Relaxed structures from a DFT study of Ti substituting for Cu at the (211) twin boundary in θ-CuAl2

They can include metastable forms and reference structures, such as a clean host or a free molecule. Learned potentials proposed many of the starting structures, and made any amorphous part.

A periodic cell (Al96Cu47Ti), relaxed in r2SCAN with the first 24 atoms held:
144
Lattice="6.8402 -4.8015 0 1.689 9.603 0 0 0 28.1067" pbc="T T T"
Cu 1.464 2.077 0.713
Cu 2.308 6.878 0.713
Al 4.456 -0.753 1.02
Al 5.3 4.048 1.02
Al 5.98 -3.622 1.318
Al 6.825 1.18 1.318
Al 1.536 -0.371 1.495
Al 2.381 4.43 1.495
Al 3.8 1.877 1.702
Al 4.644 6.678 1.702
Cu 6.787 -1.255 1.821
Cu 7.631 3.546 1.821
Cu 1.587 2.341 26.371
Cu 2.431 7.142 26.371
Al 5.429 0.671 26.752
Al 6.273 5.473 26.752
Al 0.71 0.084 27.033
Al 1.554 4.885 27.033
Al 2.979 -1.721 27.088
Al 3.823 3.08 27.088
Al 6.177 -1.979 27.387
Al 7.022 2.823 27.387
Cu 3.087 0.707 27.653
Cu 3.932 5.509 27.653
Cu 5.329 0.29 3.049
Cu 6.169 5.096 3.053
Al 1.456 2.049 3.255
Al 2.303 6.855 3.26
Al 5.308 -2.193 3.701
Al 3.007 -0.58 3.664
Al 6.153 2.611 3.699
Al 3.851 4.226 3.665
Al 7.64 -0.09 3.993
Al 8.48 4.712 3.998
Cu 3.807 1.748 4.222
Cu 4.65 6.555 4.241
Cu 2.299 3.21 5.376
Cu 3.145 8.018 5.398
Al 5.301 0.218 5.599
Al 6.149 5.025 5.606
Al 6.803 -2.434 5.913
Al 7.648 2.369 5.904
Al 2.316 0.749 6.039
Al 3.153 5.542 6.046
Al 3.813 -1.895 6.344
Al 4.655 2.895 6.314
Cu 7.645 -0.116 6.529
Cu 8.494 4.703 6.538
Cu 5.312 -3.432 7.729
Cu 6.16 1.366 7.698
Al 2.291 3.139 7.925
Al 3.156 7.97 7.944
Al 6.153 -1.107 8.348
Al 3.812 0.515 8.262
Al 6.974 3.69 8.296
Al 4.653 5.311 8.264
Al 1.67 5.814 8.634
Al 0.808 1.02 8.682
Cu 4.636 2.839 8.846
Cu 3.806 -1.956 8.887
Cu 3.138 4.274 10.048
Cu 2.337 -0.481 10.079
Al 6.134 1.299 10.191
Al 5.31 -3.463 10.274
Al 1.687 8.249 10.448
Al 0.802 3.424 10.565
Al 3.201 1.826 10.735
Al 3.997 6.624 10.677
Al 4.664 -0.784 11.026
Al 5.457 4.041 10.961
Cu 0.809 0.949 11.25
Cu 1.644 5.722 11.196
Cu 6.986 2.519 12.137
Cu 6.112 -2.313 12.344
Al 2.369 -0.552 12.629
Al 3.124 4.139 12.626
Al 4.739 1.707 13.02
Al 7.845 4.758 12.974
Al 5.494 6.542 12.973
Al 7.066 -0.036 13.071
Al 2.544 6.849 13.176
Al 1.52 1.999 13.354
Cu 4.639 -0.736 13.615
Cu 5.436 4.104 13.555
Ti 7.084 2.515 14.572
Cu 6.232 -2.178 14.793
Al 3.203 0.7 15.086
Al 4.088 5.513 15.081
Al 1.748 3.553 15.447
Al 2.575 8.368 15.399
Al 6.109 0.227 15.638
Al 7.028 5.078 15.578
Al 3.907 -1.927 15.784
Al 4.733 2.851 15.805
Cu 0.914 1.215 15.955
Cu 1.774 5.982 15.962
Cu 2.362 -0.35 17.149
Cu 3.258 4.476 17.149
Al 7.064 2.711 17.312
Al 6.249 -2.089 17.354
Al 4.667 0.543 17.813
Al 2.399 2.149 17.807
Al 5.564 5.352 17.772
Al 3.254 6.945 17.822
Al 0.056 0.038 18.12
Al 0.922 4.839 18.122
Cu 3.904 -1.787 18.332
Cu 4.726 3.022 18.353
Cu 5.414 -3.226 19.506
Cu 6.257 1.571 19.483
Al 2.412 -0.233 19.697
Al 3.254 4.558 19.716
Al 0.907 2.438 20.015
Al 1.742 7.232 20.006
Al 6.255 4.032 20.139
Al 5.393 -0.76 20.158
Al 4.741 6.682 20.434
Al 3.901 1.883 20.455
Cu 0.071 0.106 20.654
Cu 0.907 4.904 20.657
Cu 2.403 3.433 21.823
Cu 3.249 8.235 21.81
Al 5.418 -3.142 22.046
Al 6.255 1.66 22.037
Al 3.907 -0.503 22.378
Al 1.578 1.108 22.434
Al 4.751 4.296 22.375
Al 2.417 5.913 22.433
Al 6.895 -1.007 22.779
Al 7.743 3.792 22.776
Cu 3.914 1.969 22.985
Cu 4.757 6.769 22.972
Cu 5.4 0.532 24.186
Cu 6.242 5.331 24.18
Al 2.416 3.503 24.34
Al 3.261 8.299 24.337
Al 6.891 -3.394 24.616
Al 7.736 1.409 24.618
Al 4.529 -1.798 24.827
Al 5.374 3.003 24.833
Al 3.07 0.799 25.098
Al 3.914 5.605 25.096
Cu 6.908 -0.912 25.316
Cu 7.752 3.891 25.316

A periodic cell (Al96Cu47Ti), relaxed in r2SCAN with the first 24 atoms held:
144
Lattice="6.8402 -4.8015 0 1.689 9.603 0 0 0 28.1067" pbc="T T T"
Cu 1.464 2.077 0.713
Cu 2.308 6.878 0.713
Al 4.456 -0.753 1.02
Al 5.3 4.048 1.02
Al 5.98 -3.622 1.318
Al 6.825 1.18 1.318
Al 1.536 -0.371 1.495
Al 2.381 4.43 1.495
Al 3.8 1.877 1.702
Al 4.644 6.678 1.702
Cu 6.787 -1.255 1.821
Cu 7.631 3.546 1.821
Cu 1.587 2.341 26.371
Cu 2.431 7.142 26.371
Al 5.429 0.671 26.752
Al 6.273 5.473 26.752
Al 0.71 0.084 27.033
Al 1.554 4.885 27.033
Al 2.979 -1.721 27.088
Al 3.823 3.08 27.088
Al 6.177 -1.979 27.387
Al 7.022 2.823 27.387
Cu 3.087 0.707 27.653
Cu 3.932 5.509 27.653
Cu 5.327 0.297 3.056
Cu 6.172 5.099 3.056
Al 1.457 2.061 3.265
Al 2.303 6.861 3.264
Al 5.316 -2.187 3.708
Al 3.008 -0.564 3.672
Al 6.158 2.616 3.71
Al 3.852 4.238 3.674
Al 7.636 -0.083 4.005
Al 8.483 4.721 4
Cu 3.808 1.765 4.236
Cu 4.653 6.569 4.234
Cu 2.3 3.231 5.399
Cu 3.146 8.032 5.395
Al 5.304 0.237 5.612
Al 6.154 5.045 5.609
Al 6.806 -2.413 5.929
Al 7.65 2.39 5.928
Al 2.317 0.763 6.058
Al 3.16 5.568 6.054
Al 3.812 -1.88 6.344
Al 4.664 2.922 6.336
Cu 7.647 -0.087 6.56
Cu 8.497 4.716 6.551
Cu 5.313 -3.41 7.725
Cu 6.16 1.387 7.739
Al 2.312 3.176 7.945
Al 3.166 7.998 7.952
Al 3.813 0.536 8.288
Al 4.66 5.347 8.273
Al 6.148 -1.093 8.364
Al 6.996 3.727 8.352
Al 0.823 1.039 8.678
Al 1.687 5.865 8.652
Cu 3.811 -1.927 8.899
Cu 4.658 2.872 8.877
Cu 2.332 -0.468 10.118
Cu 3.171 4.323 10.066
Al 5.32 -3.45 10.271
Al 6.157 1.368 10.275
Al 0.852 3.473 10.557
Al 1.695 8.305 10.571
Al 3.2 1.861 10.729
Al 4.049 6.647 10.715
Al 4.649 -0.741 11.019
Al 5.505 4.065 11.002
Cu 0.825 0.989 11.23
Cu 1.662 5.809 11.168
Cu 6.166 -2.252 12.306
Cu 7.026 2.584 12.299
Al 3.203 4.295 12.617
Al 2.287 -0.529 12.816
Al 7.081 0.042 12.987
Al 4.799 1.782 12.959
Al 5.582 6.574 12.989
Al 1.697 2.186 13.187
Al 8.012 4.813 13.168
Al 2.452 6.846 13.206
Cu 4.665 -0.665 13.55
Cu 5.518 4.143 13.588
Cu 6.157 -2.135 14.727
Cu 7.059 2.574 14.723
Al 3.466 0.804 15.099
Al 4.044 5.557 15.066
Al 1.688 3.544 15.414
Ti 0.927 1.04 15.529
Al 2.533 8.101 15.484
Al 6.13 0.275 15.553
Al 6.894 5.06 15.584
Al 3.888 -1.909 15.744
Al 4.83 3.001 15.791
Cu 1.659 5.906 15.942
Cu 2.393 -0.38 17.079
Cu 3.208 4.462 17.139
Al 6.275 -2.195 17.287
Al 7.081 2.663 17.377
Al 2.319 2.108 17.701
Al 4.707 0.504 17.774
Al 5.497 5.309 17.79
Al 3.234 6.891 17.866
Al 0.065 0.032 18.017
Al 0.861 4.78 18.124
Cu 3.915 -1.812 18.294
Cu 4.692 2.96 18.314
Cu 5.393 -3.268 19.473
Cu 6.237 1.537 19.497
Al 2.397 -0.284 19.658
Al 3.239 4.537 19.684
Al 0.91 2.402 19.997
Al 1.722 7.213 20.021
Al 5.399 -0.809 20.134
Al 6.236 4.001 20.115
Al 3.873 1.842 20.424
Al 4.744 6.655 20.436
Cu 0.062 0.082 20.612
Cu 0.893 4.879 20.661
Cu 2.405 3.415 21.798
Cu 3.245 8.215 21.795
Al 5.409 -3.172 22.022
Al 6.248 1.644 22.041
Al 3.898 -0.517 22.356
Al 1.564 1.09 22.412
Al 4.752 4.28 22.358
Al 2.412 5.894 22.429
Al 6.886 -1.034 22.771
Al 7.74 3.775 22.762
Cu 3.902 1.951 22.974
Cu 4.753 6.755 22.971
Cu 5.393 0.517 24.173
Cu 6.24 5.318 24.169
Al 2.412 3.486 24.326
Al 3.254 8.292 24.323
Al 6.893 -3.4 24.607
Al 7.731 1.403 24.616
Al 4.521 -1.807 24.816
Al 5.37 2.992 24.818
Al 3.065 0.791 25.098
Al 3.907 5.595 25.093
Cu 6.903 -0.919 25.314
Cu 7.749 3.888 25.317

A periodic cell (Al96Cu47Ti), relaxed in r2SCAN with the first 24 atoms held:
144
Lattice="6.8402 -4.8015 0 1.689 9.603 0 0 0 28.1067" pbc="T T T"
Cu 1.464 2.077 0.713
Cu 2.308 6.878 0.713
Al 4.456 -0.753 1.02
Al 5.3 4.048 1.02
Al 5.98 -3.622 1.318
Al 6.825 1.18 1.318
Al 1.536 -0.371 1.495
Al 2.381 4.43 1.495
Al 3.8 1.877 1.702
Al 4.644 6.678 1.702
Cu 6.787 -1.255 1.821
Cu 7.631 3.546 1.821
Cu 1.587 2.341 26.371
Cu 2.431 7.142 26.371
Al 5.429 0.671 26.752
Al 6.273 5.473 26.752
Al 0.71 0.084 27.033
Al 1.554 4.885 27.033
Al 2.979 -1.721 27.088
Al 3.823 3.08 27.088
Al 6.177 -1.979 27.387
Al 7.022 2.823 27.387
Cu 3.087 0.707 27.653
Cu 3.932 5.509 27.653
Cu 5.321 0.263 3.057
Cu 6.169 5.068 3.059
Al 1.44 2.01 3.249
Al 2.296 6.821 3.256
Al 5.308 -2.226 3.706
Al 2.993 -0.64 3.672
Al 6.146 2.579 3.698
Al 3.846 4.17 3.665
Al 7.637 -0.133 3.99
Al 8.479 4.665 4.02
Cu 3.792 1.685 4.233
Cu 4.647 6.497 4.248
Cu 2.283 3.131 5.368
Cu 3.131 7.933 5.405
Al 5.278 0.11 5.588
Al 6.136 4.946 5.615
Al 6.79 -2.548 5.929
Al 7.637 2.264 5.908
Al 2.292 0.656 6.049
Al 3.141 5.46 6.046
Al 4.651 2.815 6.307
Al 3.802 -2.014 6.387
Cu 7.625 -0.221 6.517
Cu 8.471 4.586 6.565
Cu 6.137 1.226 7.68
Cu 5.301 -3.567 7.766
Al 2.245 3.012 7.894
Al 3.161 7.845 7.953
Al 6.136 -1.236 8.348
Al 3.785 0.324 8.254
Al 6.97 3.541 8.328
Al 4.62 5.183 8.274
Al 1.654 5.706 8.629
Al 0.804 0.882 8.696
Cu 4.573 2.653 8.789
Cu 3.805 -2.154 8.968
Cu 3.081 4.146 9.995
Cu 2.355 -0.659 10.119
Al 6.188 1.11 10.203
Al 6.957 5.877 10.381
Al 1.76 8.064 10.471
Al 0.775 3.289 10.578
Al 3.194 1.685 10.7
Al 5.443 3.668 10.749
Al 4.17 6.332 10.933
Al 4.696 -0.922 11.021
Cu 0.825 0.878 11.201
Cu 1.667 5.632 11.222
Cu 7.071 2.464 12.249
Cu 5.989 -2.54 12.434
Al 3.064 4.03 12.608
Al 2.365 -0.383 12.652
Al 7.02 -0.126 12.949
Al 4.837 2.005 13.086
Ti 5.622 4.629 13.121
Al 8.251 4.568 13.08
Al 3.709 -2.465 13.348
Al 2.474 6.755 13.317
Al 1.42 2.066 13.378
Cu 4.65 -0.33 13.665
Cu 7.098 2.957 14.684
Cu 6.257 -1.811 14.798
Al 3.282 1.097 15.174
Al 4.181 5.799 15.185
Al 1.76 3.794 15.387
Al 7.029 5.439 15.422
Al 2.641 8.549 15.438
Al 6.225 0.629 15.534
Al 4.818 3.266 15.646
Al 3.967 -1.534 15.89
Cu 0.909 1.429 15.895
Cu 1.792 6.247 15.854
Cu 3.245 4.702 17.141
Cu 2.399 -0.071 17.17
Al 7.111 2.923 17.278
Al 6.292 -1.863 17.357
Al 4.739 0.75 17.736
Al 5.607 5.56 17.708
Al 2.407 2.391 17.784
Al 3.271 7.173 17.792
Al 0.064 0.254 18.052
Al 0.945 5.083 18.064
Cu 4.781 3.222 18.263
Cu 3.918 -1.563 18.362
Cu 5.434 -3.059 19.466
Cu 6.278 1.756 19.458
Al 2.416 -0.047 19.714
Al 3.271 4.728 19.682
Al 0.925 2.572 20.013
Al 1.768 7.377 20.001
Al 5.425 -0.584 20.136
Al 6.252 4.214 20.107
Al 3.936 2.068 20.409
Al 4.764 6.84 20.423
Cu 0.07 0.238 20.628
Cu 0.924 5.049 20.624
Cu 2.424 3.562 21.801
Cu 3.264 8.361 21.807
Al 5.422 -3.043 22.032
Al 6.264 1.761 22.029
Al 3.92 -0.414 22.364
Al 1.588 1.231 22.41
Al 4.769 4.388 22.355
Al 2.435 6.029 22.411
Al 6.913 -0.913 22.75
Al 7.756 3.887 22.755
Cu 3.926 2.057 22.97
Cu 4.769 6.854 22.968
Cu 5.411 0.592 24.171
Cu 6.256 5.392 24.174
Al 2.413 3.547 24.339
Al 3.26 8.347 24.343
Al 6.903 -3.363 24.607
Al 7.745 1.439 24.608
Al 4.534 -1.742 24.822
Al 5.38 3.061 24.821
Al 3.083 0.847 25.083
Al 3.928 5.646 25.083
Cu 6.907 -0.884 25.314
Cu 7.754 3.917 25.314

A periodic cell (Al96Cu47Ti), relaxed in r2SCAN with the first 24 atoms held:
144
Lattice="6.8402 -4.8015 0 1.689 9.603 0 0 0 28.1067" pbc="T T T"
Cu 1.464 2.077 0.713
Cu 2.308 6.878 0.713
Al 4.456 -0.753 1.02
Al 5.3 4.048 1.02
Al 5.98 -3.622 1.318
Al 6.825 1.18 1.318
Al 1.536 -0.371 1.495
Al 2.381 4.43 1.495
Al 3.8 1.877 1.702
Al 4.644 6.678 1.702
Cu 6.787 -1.255 1.821
Cu 7.631 3.546 1.821
Cu 1.587 2.341 26.371
Cu 2.431 7.142 26.371
Al 5.429 0.671 26.752
Al 6.273 5.473 26.752
Al 0.71 0.084 27.033
Al 1.554 4.885 27.033
Al 2.979 -1.721 27.088
Al 3.823 3.08 27.088
Al 6.177 -1.979 27.387
Al 7.022 2.823 27.387
Cu 3.087 0.707 27.653
Cu 3.932 5.509 27.653
Cu 5.327 0.283 3.046
Cu 6.172 5.093 3.053
Al 1.451 2.035 3.246
Al 2.302 6.847 3.26
Al 5.307 -2.2 3.705
Al 3.005 -0.6 3.665
Al 6.146 2.606 3.685
Al 3.853 4.21 3.663
Al 7.645 -0.109 3.982
Al 8.484 4.692 4.005
Cu 3.801 1.727 4.215
Cu 4.649 6.537 4.238
Cu 2.294 3.173 5.366
Cu 3.15 7.996 5.4
Al 5.296 0.177 5.575
Al 6.156 5.012 5.604
Al 6.805 -2.475 5.915
Al 7.659 2.342 5.88
Al 2.32 0.717 6.049
Al 3.16 5.518 6.041
Al 4.655 2.887 6.281
Al 3.808 -1.931 6.358
Cu 7.654 -0.158 6.508
Cu 8.5 4.659 6.562
Cu 6.156 1.34 7.611
Cu 5.317 -3.469 7.731
Al 2.271 3.067 7.913
Al 3.155 7.908 7.965
Al 6.148 -1.145 8.329
Al 3.81 0.44 8.273
Al 6.99 3.645 8.314
Al 4.658 5.266 8.276
Al 1.71 5.75 8.611
Al 0.808 0.925 8.727
Cu 4.609 2.803 8.789
Cu 3.805 -2.022 8.914
Al 6.174 1.251 10
Cu 2.325 -0.609 10.134
Cu 3.127 4.221 10.059
Al 5.285 -3.568 10.262
Al 0.814 3.254 10.503
Al 1.551 8.054 10.6
Al 3.243 1.746 10.679
Al 4.02 6.519 10.758
Al 4.746 -0.812 11.04
Al 5.491 3.907 10.953
Cu 1.554 5.629 11.223
Cu 0.81 0.776 11.293
Cu 6.112 -2.499 12.336
Ti 6.429 1.912 12.499
Al 3.15 4.326 12.593
Al 2.312 -0.771 12.71
Al 7.64 4.527 12.85
Al 7.295 -0.515 13.119
Al 5.566 6.553 13.089
Al 3.975 1.913 13.262
Al 2.213 6.796 13.344
Al 1.35 1.751 13.537
Cu 4.705 -0.553 13.553
Cu 5.332 4.077 13.636
Cu 6.181 -2.068 14.834
Cu 7.144 2.895 14.805
Al 4.035 5.615 15.083
Al 6.17 0.575 15.315
Al 3.215 0.718 15.29
Al 2.628 8.483 15.368
Al 1.586 3.638 15.596
Al 7.026 5.235 15.569
Al 3.885 -1.867 15.783
Al 4.746 2.984 15.81
Cu 1.754 6.122 15.918
Cu 0.879 1.282 16.036
Cu 2.356 -0.286 17.238
Cu 3.222 4.557 17.156
Al 6.239 -2.003 17.397
Al 7.09 2.807 17.363
Al 4.782 0.606 17.671
Al 5.553 5.407 17.76
Al 3.233 7.02 17.81
Al 2.409 2.214 17.855
Al 0.044 0.108 18.147
Al 0.901 4.95 18.093
Cu 3.919 -1.714 18.335
Cu 4.735 3.079 18.337
Cu 5.402 -3.176 19.52
Cu 6.247 1.616 19.483
Al 2.408 -0.193 19.744
Al 3.237 4.61 19.703
Al 0.899 2.466 20.046
Al 1.74 7.274 20.033
Al 6.24 4.085 20.139
Al 5.396 -0.707 20.151
Al 3.898 1.933 20.444
Al 4.737 6.724 20.439
Cu 0.053 0.141 20.677
Cu 0.903 4.946 20.653
Cu 2.401 3.472 21.827
Cu 3.248 8.262 21.825
Al 6.253 1.689 22.041
Al 5.408 -3.111 22.058
Al 3.902 -0.481 22.387
Al 1.579 1.141 22.437
Al 4.748 4.321 22.373
Al 2.413 5.944 22.438
Al 6.898 -0.978 22.777
Al 7.738 3.811 22.78
Cu 3.914 1.994 22.982
Cu 4.754 6.788 22.985
Cu 5.401 0.548 24.184
Cu 6.241 5.347 24.184
Al 2.415 3.512 24.345
Al 3.258 8.312 24.343
Al 6.89 -3.383 24.619
Al 7.733 1.419 24.622
Al 4.528 -1.782 24.831
Al 5.373 3.019 24.831
Al 3.072 0.814 25.096
Al 3.913 5.613 25.097
Cu 6.905 -0.904 25.319
Cu 7.751 3.901 25.32

A periodic cell (Al96Cu47Ti), relaxed in r2SCAN with the first 24 atoms held:
144
Lattice="6.8402 -4.8015 0 1.689 9.603 0 0 0 28.1067" pbc="T T T"
Cu 1.464 2.077 0.713
Cu 2.308 6.878 0.713
Al 4.456 -0.753 1.02
Al 5.3 4.048 1.02
Al 5.98 -3.622 1.318
Al 6.825 1.18 1.318
Al 1.536 -0.371 1.495
Al 2.381 4.43 1.495
Al 3.8 1.877 1.702
Al 4.644 6.678 1.702
Cu 6.787 -1.255 1.821
Cu 7.631 3.546 1.821
Cu 1.587 2.341 26.371
Cu 2.431 7.142 26.371
Al 5.429 0.671 26.752
Al 6.273 5.473 26.752
Al 0.71 0.084 27.033
Al 1.554 4.885 27.033
Al 2.979 -1.721 27.088
Al 3.823 3.08 27.088
Al 6.177 -1.979 27.387
Al 7.022 2.823 27.387
Cu 3.087 0.707 27.653
Cu 3.932 5.509 27.653
Cu 6.171 5.094 3.044
Cu 5.324 0.288 3.061
Al 1.456 2.057 3.263
Al 2.296 6.848 3.251
Al 5.316 -2.197 3.705
Al 3.004 -0.582 3.671
Al 6.143 2.605 3.688
Al 3.851 4.223 3.668
Al 7.64 -0.096 4
Al 8.485 4.71 3.992
Cu 3.798 1.747 4.241
Cu 4.648 6.549 4.215
Cu 2.313 3.223 5.395
Cu 3.133 7.994 5.377
Al 5.307 0.212 5.608
Al 6.139 5.015 5.572
Al 6.825 -2.444 5.924
Al 7.63 2.354 5.889
Al 2.297 0.742 6.053
Al 3.17 5.55 6.063
Al 3.8 -1.904 6.308
Al 4.673 2.903 6.339
Cu 7.661 -0.102 6.549
Cu 8.472 4.667 6.523
Cu 5.267 -3.44 7.659
Cu 6.154 1.355 7.709
Al 2.336 3.163 7.941
Al 3.146 7.919 7.929
Al 6.116 -1.105 8.304
Al 3.795 0.509 8.261
Al 6.981 3.67 8.295
Al 4.668 5.291 8.293
Al 0.784 1.02 8.557
Al 1.655 5.801 8.714
Cu 3.81 -1.956 8.858
Cu 4.659 2.819 8.9
Cu 2.319 -0.556 10.068
Cu 3.178 4.293 10.106
Al 5.23 -3.492 10.199
Al 6.148 1.28 10.278
Al 0.813 3.488 10.522
Al 1.637 8.101 10.537
Al 3.288 1.833 10.788
Al 4.086 6.588 10.762
Al 4.623 -0.804 11.046
Al 5.458 3.965 11.083
Ti 0.805 0.924 11.187
Cu 1.68 5.704 11.312
Cu 6.117 -2.329 12.33
Cu 6.968 2.435 12.35
Al 2.276 -0.668 12.784
Al 3.107 4.101 12.76
Al 7.038 -0.11 13.054
Al 7.877 4.671 13.068
Al 5.562 6.543 13.082
Al 4.766 1.737 13.167
Al 1.531 1.931 13.445
Al 2.387 6.758 13.403
Cu 4.631 -0.709 13.632
Cu 5.476 4.122 13.639
Cu 6.233 -2.088 14.812
Cu 7.072 2.692 14.786
Al 4.091 5.55 15.136
Al 3.292 0.739 15.174
Al 1.711 3.615 15.419
Al 2.553 8.392 15.462
Al 6.165 0.363 15.593
Al 7.008 5.161 15.598
Al 3.9 -1.9 15.804
Al 4.761 2.942 15.81
Cu 0.923 1.233 15.923
Cu 1.748 6.037 15.934
Cu 2.385 -0.307 17.178
Cu 3.215 4.484 17.158
Al 6.251 -2.072 17.367
Al 7.095 2.743 17.356
Al 4.702 0.566 17.776
Al 2.385 2.179 17.808
Al 5.548 5.366 17.769
Al 3.243 6.972 17.8
Al 0.07 0.076 18.104
Al 0.906 4.878 18.107
Cu 3.905 -1.77 18.344
Cu 4.747 3.041 18.34
Cu 5.415 -3.224 19.503
Cu 6.256 1.588 19.496
Al 2.412 -0.225 19.711
Al 3.247 4.578 19.704
Al 0.906 2.438 20.024
Al 1.758 7.235 20.017
Al 5.404 -0.753 20.146
Al 6.245 4.052 20.149
Al 3.898 1.898 20.444
Al 4.745 6.689 20.446
Cu 0.066 0.106 20.652
Cu 0.905 4.917 20.653
Cu 2.404 3.443 21.813
Cu 3.254 8.241 21.814
Al 5.416 -3.142 22.046
Al 6.259 1.668 22.045
Al 3.908 -0.496 22.376
Al 1.581 1.115 22.43
Al 4.748 4.306 22.378
Al 2.425 5.918 22.432
Al 6.898 -1.003 22.774
Al 7.747 3.795 22.778
Cu 3.915 1.974 22.981
Cu 4.763 6.777 22.985
Cu 5.402 0.534 24.181
Cu 6.247 5.336 24.183
Al 2.419 3.505 24.336
Al 3.262 8.305 24.338
Al 6.895 -3.393 24.614
Al 7.737 1.412 24.615
Al 4.53 -1.792 24.831
Al 5.373 3.008 24.827
Al 3.072 0.801 25.097
Al 3.915 5.604 25.097
Cu 6.908 -0.91 25.317
Cu 7.753 3.892 25.318

A periodic cell (Al96Cu47Ti), relaxed in r2SCAN with the first 24 atoms held:
144
Lattice="6.8402 -4.8015 0 1.689 9.603 0 0 0 28.1067" pbc="T T T"
Cu 1.464 2.077 0.713
Cu 2.308 6.878 0.713
Al 4.456 -0.753 1.02
Al 5.3 4.048 1.02
Al 5.98 -3.622 1.318
Al 6.825 1.18 1.318
Al 1.536 -0.371 1.495
Al 2.381 4.43 1.495
Al 3.8 1.877 1.702
Al 4.644 6.678 1.702
Cu 6.787 -1.255 1.821
Cu 7.631 3.546 1.821
Cu 1.587 2.341 26.371
Cu 2.431 7.142 26.371
Al 5.429 0.671 26.752
Al 6.273 5.473 26.752
Al 0.71 0.084 27.033
Al 1.554 4.885 27.033
Al 2.979 -1.721 27.088
Al 3.823 3.08 27.088
Al 6.177 -1.979 27.387
Al 7.022 2.823 27.387
Cu 3.087 0.707 27.653
Cu 3.932 5.509 27.653
Cu 5.326 0.291 3.05
Cu 6.169 5.092 3.051
Al 1.452 2.045 3.257
Al 2.296 6.847 3.258
Al 5.308 -2.193 3.698
Al 3.008 -0.583 3.668
Al 6.151 2.608 3.695
Al 3.848 4.22 3.668
Al 7.638 -0.098 3.995
Al 8.48 4.704 3.996
Cu 3.803 1.747 4.229
Cu 4.648 6.55 4.23
Cu 2.295 3.201 5.385
Cu 3.139 8.003 5.389
Al 5.3 0.21 5.592
Al 6.143 5.009 5.595
Al 6.803 -2.451 5.909
Al 7.645 2.352 5.907
Al 2.307 0.736 6.042
Al 3.152 5.535 6.045
Al 3.809 -1.909 6.326
Al 4.651 2.893 6.328
Cu 7.643 -0.126 6.539
Cu 8.487 4.677 6.538
Cu 5.305 -3.454 7.699
Cu 6.147 1.349 7.696
Al 2.295 3.127 7.932
Al 3.136 7.926 7.934
Al 6.13 -1.128 8.325
Al 3.804 0.485 8.263
Al 6.972 3.675 8.323
Al 4.648 5.286 8.266
Al 0.817 0.996 8.657
Al 1.658 5.792 8.656
Cu 3.791 -1.99 8.861
Cu 4.636 2.815 8.862
Cu 2.313 -0.544 10.062
Cu 3.154 4.255 10.075
Al 5.297 -3.508 10.223
Al 6.138 1.288 10.223
Al 0.812 3.392 10.514
Al 1.673 8.187 10.504
Al 3.196 1.779 10.726
Al 4.035 6.581 10.724
Al 4.645 -0.814 10.975
Al 5.493 3.984 10.966
Cu 0.809 0.911 11.197
Cu 1.641 5.702 11.194
Cu 6.116 -2.352 12.265
Cu 6.982 2.461 12.253
Al 2.279 -0.699 12.627
Al 3.14 4.123 12.633
Al 7.002 -0.086 12.94
Al 7.896 4.706 12.95
Al 4.749 1.712 12.987
Al 5.584 6.503 13.011
Al 1.537 1.97 13.258
Al 2.372 6.761 13.265
Cu 4.61 -0.722 13.529
Cu 5.505 4.076 13.515
Cu 6.237 -2.07 14.71
Cu 7.064 2.671 14.723
Al 3.23 0.725 14.997
Al 4.059 5.506 14.993
Al 1.737 3.565 15.289
Al 2.561 8.369 15.311
Al 6.127 0.359 15.492
Al 6.981 5.143 15.464
Al 3.868 -1.91 15.683
Al 4.725 2.92 15.679
Cu 0.873 1.188 15.775
Cu 1.736 6.025 15.871
Cu 2.394 -0.319 17.044
Al 6.191 -2.108 17.239
Ti 3.182 4.473 17.217
Al 7.074 2.728 17.296
Al 4.747 0.565 17.737
Al 2.327 2.057 17.733
Al 5.612 5.412 17.723
Al 3.246 7.058 17.763
Al 0.058 0.053 18.036
Al 7.624 0.066 18.163
Cu 3.921 -1.733 18.296
Cu 4.75 3.027 18.338
Cu 5.438 -3.22 19.458
Cu 6.261 1.619 19.518
Al 2.401 -0.215 19.637
Al 3.248 4.606 19.841
Al 0.927 2.432 20.041
Al 1.748 7.25 20.02
Al 5.419 -0.753 20.118
Al 6.253 4.067 20.156
Al 3.9 1.879 20.448
Al 4.798 6.744 20.436
Cu 0.072 0.113 20.645
Cu 0.87 4.925 20.704
Cu 2.388 3.427 21.841
Cu 3.269 8.262 21.798
Al 5.437 -3.127 22.032
Al 6.24 1.664 22.072
Al 3.928 -0.486 22.357
Al 4.741 4.305 22.361
Al 2.447 5.925 22.416
Al 1.562 1.113 22.456
Al 6.89 -1.004 22.805
Al 7.744 3.793 22.759
Cu 3.905 1.962 22.997
Cu 4.778 6.795 22.974
Cu 5.399 0.533 24.201
Cu 6.239 5.332 24.168
Al 2.42 3.509 24.346
Al 3.265 8.299 24.332
Al 6.878 -3.393 24.632
Al 7.744 1.407 24.611
Al 4.53 -1.791 24.823
Al 5.373 3.007 24.824
Al 3.069 0.799 25.105
Al 3.92 5.616 25.093
Cu 6.908 -0.908 25.328
Cu 7.749 3.887 25.306
